Relaxed structures from a DFT study of gaseous H2; name: hydrogen

They can include metastable forms and fragments. An ion may have rearranged or come apart. Learned potentials proposed many of the starting structures.

The cation of the molecule with SMILES [H][H] (2 H atoms, charge +1, doublet), relaxed in ωB97X-D3(BJ):
2
pbc="F F F"
H 0.532 -0.019 -0.129
H -0.532 0.019 0.129
